Relaxed structures: Im-3m Ta(111) on Fm-3m Th(111)

4 cells of Ta(111) on 7 of Th(111), with [1-10] along [2-31]; the film is strained by +0.8% and +0.8% in the plane and −0.8% along its normal. The learned potential PET-MAD placed the film on the substrate, for up to three pairs of terminations. DFT then relaxed up to 6 Å on each side of the interface, with the rest of the substrate held and the rest of the film rigid, and the same atoms of each slab alone.

The interface (Ta52Th28), relaxed in r2SCAN+rVV10:
80
Lattice="-1.7755 9.2257 0 -7.102 -6.1505 0 0 0 35.84" pbc="T T F"
Th -7.102 -6.114 7.128
Th -5.326 -3.039 7.128
Th -7.102 0.036 7.128
Th -3.551 0.036 7.128
Th -5.326 3.111 7.128
Th -1.775 3.111 7.128
Th -3.551 6.187 7.128
Th -7.102 -2.043 9.879
Th -3.551 -2.043 9.879
Th -5.327 1.033 9.879
Th -1.776 1.033 9.879
Th -7.102 4.108 9.879
Th -3.551 4.108 9.879
Th -1.776 7.183 9.879
Th -5.336 -1.103 12.636
Th -1.676 -1.038 12.601
Th -3.565 2.132 12.601
Th -1.765 5.118 12.714
Th -7.103 2.048 12.914
Th -7.054 -4.057 12.992
Th -5.288 5.1 12.957
Th -3.511 0.053 15.11
Th -6.957 -0.411 15.619
Th -2.196 3.288 15.605
Th -3.174 6.536 15.63
Th -4.725 -2.901 16.245
Th -0.354 0.503 16.296
Th -5.495 2.557 16.289
Ta -7.135 -2.959 17.935
Ta -3.513 0.063 17.883
Ta -7.997 1.486 17.916
Ta -4.304 4.693 17.92
Ta -6.113 -0.444 18.681
Ta -2.655 2.556 18.681
Ta -7.072 4.146 18.678
Ta -3.571 7.282 18.687
Ta -1.748 5.166 19.411
Ta -4.418 -2.531 19.563
Ta -0.844 0.564 19.577
Ta -5.308 2.111 19.575
Ta -7.062 -3.019 20.581
Ta -3.523 0.059 20.576
Ta -7.953 1.605 20.581
Ta -4.413 4.678 20.577
Ta -6.186 -0.443 21.496
Ta -2.623 2.648 21.515
Ta -7.065 4.167 21.488
Ta -3.511 7.243 21.499
Ta -4.395 -2.471 22.433
Ta -0.857 0.591 22.442
Ta -5.279 2.124 22.443
Ta -1.734 5.217 22.412
Ta -7.05 -2.967 23.364
Ta -3.499 0.109 23.364
Ta -7.938 1.646 23.364
Ta -4.387 4.722 23.364
Ta -6.161 -0.404 24.316
Ta -2.61 2.671 24.316
Ta -7.049 4.209 24.316
Ta -3.498 7.284 24.316
Ta -4.384 -2.455 25.265
Ta -0.833 0.621 25.265
Ta -5.272 2.158 25.265
Ta -1.721 5.234 25.265
Ta -7.045 -2.966 26.16
Ta -3.494 0.109 26.16
Ta -7.933 1.647 26.16
Ta -4.382 4.722 26.16
Ta -6.153 -0.407 27.268
Ta -2.602 2.668 27.268
Ta -7.041 4.206 27.268
Ta -3.49 7.281 27.268
Ta -4.378 -2.459 27.998
Ta -0.827 0.616 27.998
Ta -5.266 2.154 27.998
Ta -1.715 5.229 27.998
Ta -7.042 -2.968 28.734
Ta -3.49 0.107 28.734
Ta -7.929 1.645 28.734
Ta -4.378 4.72 28.734

The strained slab of Im-3m Ta(111) alone (Ta52), relaxed in r2SCAN+rVV10:
52
Lattice="-1.7755 9.2257 0 -7.102 -6.1505 0 0 0 24" pbc="T T F"
Ta -7.082 -3.034 6.686
Ta -3.531 0.041 6.686
Ta -7.97 1.579 6.686
Ta -4.418 4.654 6.686
Ta -6.195 -0.474 7.395
Ta -2.644 2.601 7.395
Ta -7.083 4.139 7.395
Ta -3.532 7.214 7.395
Ta -4.42 -2.526 8.146
Ta -0.869 0.549 8.146
Ta -5.307 2.087 8.146
Ta -1.756 5.162 8.146
Ta -7.078 -3.024 9.252
Ta -3.526 0.051 9.252
Ta -7.965 1.589 9.252
Ta -4.414 4.664 9.252
Ta -6.188 -0.457 10.15
Ta -2.637 2.618 10.15
Ta -7.076 4.156 10.15
Ta -3.525 7.231 10.15
Ta -4.408 -2.493 11.053
Ta -0.857 0.583 11.053
Ta -5.295 2.12 11.053
Ta -1.744 5.196 11.053
Ta -7.062 -2.979 11.996
Ta -3.511 0.096 11.996
Ta -7.95 1.633 11.996
Ta -4.399 4.709 11.996
Ta -6.173 -0.417 12.947
Ta -2.622 2.659 12.947
Ta -7.061 4.196 12.947
Ta -3.51 7.272 12.947
Ta -4.396 -2.467 13.897
Ta -0.845 0.608 13.897
Ta -5.284 2.145 13.897
Ta -1.733 5.221 13.897
Ta -7.057 -2.979 14.791
Ta -3.506 0.096 14.791
Ta -7.945 1.634 14.791
Ta -4.394 4.709 14.791
Ta -6.165 -0.42 15.9
Ta -2.614 2.655 15.9
Ta -7.053 4.193 15.9
Ta -3.502 7.268 15.9
Ta -4.39 -2.472 16.63
Ta -0.839 0.603 16.63
Ta -5.277 2.141 16.63
Ta -1.726 5.216 16.63
Ta -7.053 -2.981 17.366
Ta -3.502 0.095 17.366
Ta -7.941 1.632 17.366
Ta -4.39 4.708 17.366
